Relaxed crystal structures

ZnMnS2 (P3m1), relaxed in r2SCAN+rVV10:
{"group": "P3m1", "cell": {"a": 3.831, "c": 6.376}, "sites": [["Zn", "1a", 0, 0, 0], ["Mn", "1b", "1/3", "2/3", 0.4984], ["S", "1a", 0, 0, 0.6343], ["S", "1b", "1/3", "2/3", 0.1208]]}

Mn2SiS4 (Pnma), relaxed in r2SCAN+rVV10:
{"group": "Pnma", "cell": {"a": 12.538, "b": 7.333, "c": 5.905}, "sites": [["Mn", "4a", 0, 0, 0], ["Mn", "4c", 0.2293, 0.25, 0.4894], ["Si", "4c", 0.4103, 0.25, 0.9069], ["S", "4c", 0.0674, 0.25, 0.7379], ["S", "4c", 0.4078, 0.25, 0.263], ["S", "8d", 0.1674, 0.5213, 0.2529]]}

Mn2SiS4 (Pnma), relaxed in PBEsol:
{"group": "Pnma", "cell": {"a": 12.312, "b": 7.161, "c": 5.821}, "sites": [["Mn", "4a", 0, 0, 0], ["Mn", "4c", 0.2283, 0.25, 0.4899], ["Si", "4c", 0.4111, 0.25, 0.9066], ["S", "4c", 0.0715, 0.25, 0.7405], ["S", "4c", 0.4074, 0.25, 0.2695], ["S", "8d", 0.1681, 0.5155, 0.2491]]}

Mn3FeS6 (P1), relaxed in r2SCAN+rVV10:
{"group": "P1", "cell": {"a": 6.738, "b": 6.736, "c": 6.29, "alpha": 122.43, "beta": 122.12, "gamma": 59.29}, "sites": [["Fe", "1a", 0.9167, 0.0833, 0], ["Mn", "1a", 0.2733, 0.442, 0.0483], ["Mn", "1a", 0.1197, 0.9256, 0.5638], ["Mn", "1a", 0.4535, 0.2604, 0.5502], ["S", "1a", 0.0989, 0.2953, 0.5785], ["S", "1a", 0.4664, 0.5809, 0.5111], ["S", "1a", 0.7852, 0.8931, 0.5566], ["S", "1a", 0.2777, 0.0899, 1.0562], ["S", "1a", 0.5991, 0.4477, 1.0072], ["S", "1a", 0.9322, 0.7988, 1.0995]]}

Fe2S3 (Cc), relaxed in r2SCAN+rVV10:
{"group": "Cc", "cell": {"a": 10.957, "b": 6.337, "c": 7.008, "beta": 121.47}, "sites": [["Fe", "4a", 0, 0.0761, 0], ["Fe", "4a", 0.1595, 0.4076, 0.4905], ["S", "4a", 0.0332, 0.421, 0.1087], ["S", "4a", 0.1991, 0.0892, 0.6112], ["S", "4a", 0.3696, 0.4107, 0.1266]]}

Zn4MnS5 (P3m1), relaxed in r2SCAN+rVV10:
{"group": "P3m1", "cell": {"a": 3.804, "c": 31.454}, "sites": [["Zn", "1a", 0, 0, 0], ["Zn", "1a", 0, 0, 0.1974], ["Zn", "1a", 0, 0, 0.3948], ["Zn", "1a", 0, 0, 0.5922], ["Zn", "1a", 0, 0, 0.7961], ["Zn", "1b", "1/3", "2/3", 0.0987], ["Zn", "1b", "1/3", "2/3", 0.2961], ["Zn", "1b", "1/3", "2/3", 0.4935], ["Mn", "1b", "1/3", "2/3", 0.6946], ["Mn", "1b", "1/3", "2/3", 0.8985], ["S", "1a", 0, 0, 0.074], ["S", "1a", 0, 0, 0.2715], ["S", "1a", 0, 0, 0.4689], ["S", "1a", 0, 0, 0.6662], ["S", "1a", 0, 0, 0.8701], ["S", "1b", "1/3", "2/3", 0.1727], ["S", "1b", "1/3", "2/3", 0.3702], ["S", "1b", "1/3", "2/3", 0.5676], ["S", "1b", "1/3", "2/3", 0.771], ["S", "1b", "1/3", "2/3", 0.9749]]}
